Relaxed structures from a DFT study of these cases:
- the reaction La* + pyridine(g) → La(py)* (py = pyridine) at a top La atom (originally bonded to 8 Cl) on LaCl3(10-10)
- the reaction La(py)* + 3 Cl* → La vacancy + LaCl3(py)(g) (py = pyridine) at a top La atom (originally bonded to 8 Cl) on LaCl3(10-10)
- the reaction La* + 3 Cl* → La vacancy + LaCl3(g) at a top La atom (originally bonded to 8 Cl) on LaCl3(10-10)
- the reaction La* + 3 Cl* + pyridine(g) → La vacancy + LaCl3(py)(g) (py = pyridine) at a top La atom (originally bonded to 8 Cl) on LaCl3(10-10)
- the etch reaction LaCl3(s) + pyridine(g) → LaCl3(py)(g) (py = pyridine) of bulk LaCl3 (P63/m)
- a top La atom (originally bonded to 8 Cl) carrying 1 py (py = pyridine) on LaCl3(10-10)

They can include metastable forms and reference structures, such as a clean host or a free molecule. Learned potentials proposed many of the starting structures, and made any amorphous part.

A slab (C5Cl72H5La24N), relaxed in r2SCAN+rVV10 with the first 24 atoms held:
107
Lattice="14.9225 0 0 7.4612 13.1115 0 0 0 32.5" pbc="T T F"
Cl 4.605 1.092 6.001
Cl 12.065 1.092 6
Cl 4.604 5.463 6
Cl 12.065 5.463 6
Cl 12.065 9.834 6
Cl 19.526 9.833 6.001
Cl 1.692 1.092 7.381
Cl 9.152 1.092 7.381
Cl 9.153 5.463 7.381
Cl 16.614 5.463 7.381
Cl 9.153 9.833 7.381
Cl 16.614 9.833 7.381
La 3.735 3.277 7.649
La 11.196 3.277 7.649
La 11.196 7.648 7.649
La 18.657 7.647 7.649
La 11.196 12.018 7.649
La 18.657 12.018 7.649
Cl 6.613 3.278 7.957
Cl 14.074 3.277 7.956
Cl 6.613 7.648 7.957
Cl 14.074 7.648 7.956
Cl 14.074 12.018 7.957
Cl 21.535 12.018 7.956
Cl 4.5 1.092 9.486
Cl 11.957 1.092 9.48
Cl 4.498 5.458 9.485
Cl 11.958 5.464 9.485
Cl 11.96 9.838 9.485
Cl 19.419 9.832 9.485
La 7.432 1.092 9.776
La 14.885 1.092 9.768
La 7.431 5.457 9.769
La 14.886 5.462 9.765
La 7.424 9.835 9.766
La 14.892 9.839 9.77
Cl 1.93 3.275 9.97
Cl 9.401 3.276 9.969
Cl 9.395 7.649 9.969
Cl 16.856 7.647 9.969
Cl 9.392 12.021 9.97
Cl 16.863 12.02 9.97
Cl 6.304 3.27 11.395
Cl 13.731 3.267 11.385
Cl 6.285 7.639 11.376
Cl 13.746 7.657 11.376
Cl 13.765 12.025 11.394
Cl 21.192 12.028 11.385
Cl 1.147 1.092 12.477
Cl 8.656 1.092 12.486
Cl 8.645 5.458 12.471
Cl 16.086 5.453 12.459
Cl 8.624 9.843 12.459
Cl 16.106 9.838 12.471
Cl 5.55 1.091 13.898
Cl 5.528 5.442 13.879
Cl 12.973 5.479 13.852
Cl 20.435 9.818 13.853
Cl 12.99 9.854 13.879
Cl 12.975 1.092 13.974
La 7.529 3.272 14.107
La 14.924 3.284 14.079
La 7.483 7.647 14.066
La 14.944 7.648 14.066
La 7.463 12.01 14.08
La 14.99 12.024 14.107
Cl 17.88 7.622 14.345
Cl 10.418 7.675 14.345
Cl 2.951 3.265 14.363
Cl 10.429 3.269 14.427
Cl 10.412 12.03 14.363
Cl 17.89 12.027 14.428
Cl 0.845 1.092 15.892
Cl 8.289 5.499 15.888
Cl 15.767 5.465 15.883
Cl 8.305 9.832 15.883
Cl 15.751 9.797 15.888
Cl 8.329 1.092 15.952
La 3.735 1.092 16.185
La 3.719 5.451 16.183
La 11.168 5.496 16.177
La 11.181 9.845 16.184
La 18.63 9.8 16.178
La 11.235 1.091 16.407
Cl 5.763 3.277 16.489
Cl 13.226 3.369 16.485
Cl 5.757 7.642 16.461
Cl 13.218 7.655 16.461
Cl 20.688 11.928 16.486
Cl 13.224 12.017 16.49
Cl 2.835 3.255 17.858
Cl 10.239 3.432 17.874
Cl 17.768 7.604 17.851
Cl 10.307 7.691 17.85
Cl 17.701 11.865 17.876
Cl 10.296 12.042 17.857
H 14.31 1.094 18.05
N 12.377 1.093 18.782
C 13.706 1.101 18.948
H 10.531 1.092 19.708
C 11.601 1.099 19.874
C 14.304 1.115 20.197
H 15.384 1.121 20.27
C 12.117 1.114 21.157
C 13.495 1.123 21.323
H 11.445 1.119 22.004
H 13.93 1.136 22.315

A slab (C5Cl72H5La24N), relaxed in r2SCAN+rVV10 with the first 24 atoms held:
107
Lattice="14.9225 0 0 7.4612 13.1115 0 0 0 32.5" pbc="T T F"
Cl 4.605 1.092 6.001
Cl 12.065 1.092 6
Cl 4.604 5.463 6
Cl 12.065 5.463 6
Cl 12.065 9.834 6
Cl 19.526 9.833 6.001
Cl 1.692 1.092 7.381
Cl 9.152 1.092 7.381
Cl 9.153 5.463 7.381
Cl 16.614 5.463 7.381
Cl 9.153 9.833 7.381
Cl 16.614 9.833 7.381
La 3.735 3.277 7.649
La 11.196 3.277 7.649
La 11.196 7.648 7.649
La 18.657 7.647 7.649
La 11.196 12.018 7.649
La 18.657 12.018 7.649
Cl 6.613 3.278 7.957
Cl 14.074 3.277 7.956
Cl 6.613 7.648 7.957
Cl 14.074 7.648 7.956
Cl 14.074 12.018 7.957
Cl 21.535 12.018 7.956
Cl 4.499 1.092 9.485
Cl 11.957 1.092 9.477
Cl 4.498 5.457 9.485
Cl 11.958 5.464 9.486
Cl 11.959 9.838 9.485
Cl 19.419 9.832 9.486
La 7.431 1.092 9.78
La 14.886 1.092 9.766
La 7.431 5.453 9.771
La 14.885 5.461 9.765
La 7.424 9.835 9.765
La 14.892 9.843 9.771
Cl 1.93 3.274 9.97
Cl 9.401 3.274 9.971
Cl 9.394 7.648 9.97
Cl 16.855 7.648 9.97
Cl 9.391 12.022 9.97
Cl 16.862 12.021 9.971
Cl 6.301 3.267 11.397
Cl 13.73 3.261 11.382
Cl 6.283 7.634 11.371
Cl 13.745 7.662 11.372
Cl 13.762 12.028 11.397
Cl 21.191 12.034 11.382
Cl 1.15 1.092 12.479
Cl 8.649 1.092 12.491
Cl 8.641 5.451 12.477
Cl 16.082 5.45 12.455
Cl 8.621 9.845 12.455
Cl 16.103 9.845 12.477
Cl 12.966 5.481 13.829
Cl 20.427 9.814 13.829
Cl 5.543 1.092 13.917
Cl 5.523 5.437 13.879
Cl 12.985 9.859 13.879
Cl 12.967 1.092 13.994
La 7.521 3.263 14.12
La 14.924 3.276 14.075
La 7.474 7.647 14.059
La 14.936 7.649 14.058
La 7.463 12.019 14.075
La 14.983 12.033 14.12
Cl 17.872 7.615 14.33
Cl 10.411 7.68 14.33
Cl 10.42 3.248 14.448
Cl 2.943 3.257 14.372
Cl 10.404 12.038 14.371
Cl 17.881 12.048 14.448
Cl 0.815 1.092 15.93
Cl 8.28 5.497 15.893
Cl 15.761 5.469 15.874
Cl 8.3 9.826 15.874
Cl 15.741 9.798 15.893
Cl 8.337 1.092 15.973
La 11.153 5.502 16.14
La 18.614 9.793 16.14
La 3.703 1.092 16.211
La 3.715 5.449 16.183
La 11.176 9.847 16.183
Cl 13.218 3.395 16.445
Cl 20.68 11.901 16.446
La 11.258 1.092 16.491
Cl 5.751 3.277 16.498
Cl 5.748 7.648 16.45
Cl 13.209 7.647 16.45
Cl 13.212 12.019 16.498
Cl 17.764 7.612 17.84
Cl 10.302 7.684 17.84
Cl 2.825 3.277 17.867
Cl 10.262 3.43 17.896
Cl 17.722 11.866 17.895
Cl 10.286 12.019 17.866
N 12.597 1.091 18.894
H 12.645 3.148 19.02
H 20.102 12.145 19.022
C 13.037 2.236 19.442
C 20.496 13.057 19.443
C 13.942 2.28 20.489
C 21.4 13.011 20.49
H 14.268 3.239 20.869
H 21.724 12.052 20.872
C 14.418 1.09 21.016
H 15.14 1.089 21.823

A molecule (C5Cl3H5LaN), relaxed in r2SCAN+rVV10:
15
C5Cl3H5LaN
La -1.019 2.236 1.748
Cl 1.034 2.063 3.374
Cl -3.291 1.002 2.192
Cl -1.001 4.126 -0.05
N -0.145 0.3 0.285
C 1.169 0.044 0.194
C 1.674 -0.953 -0.623
C 0.787 -1.715 -1.372
C -0.573 -1.454 -1.277
C -0.999 -0.44 -0.438
H 1.82 0.657 0.808
H 2.74 -1.126 -0.664
H 1.152 -2.503 -2.019
H -1.297 -2.027 -1.84
H -2.052 -0.209 -0.319
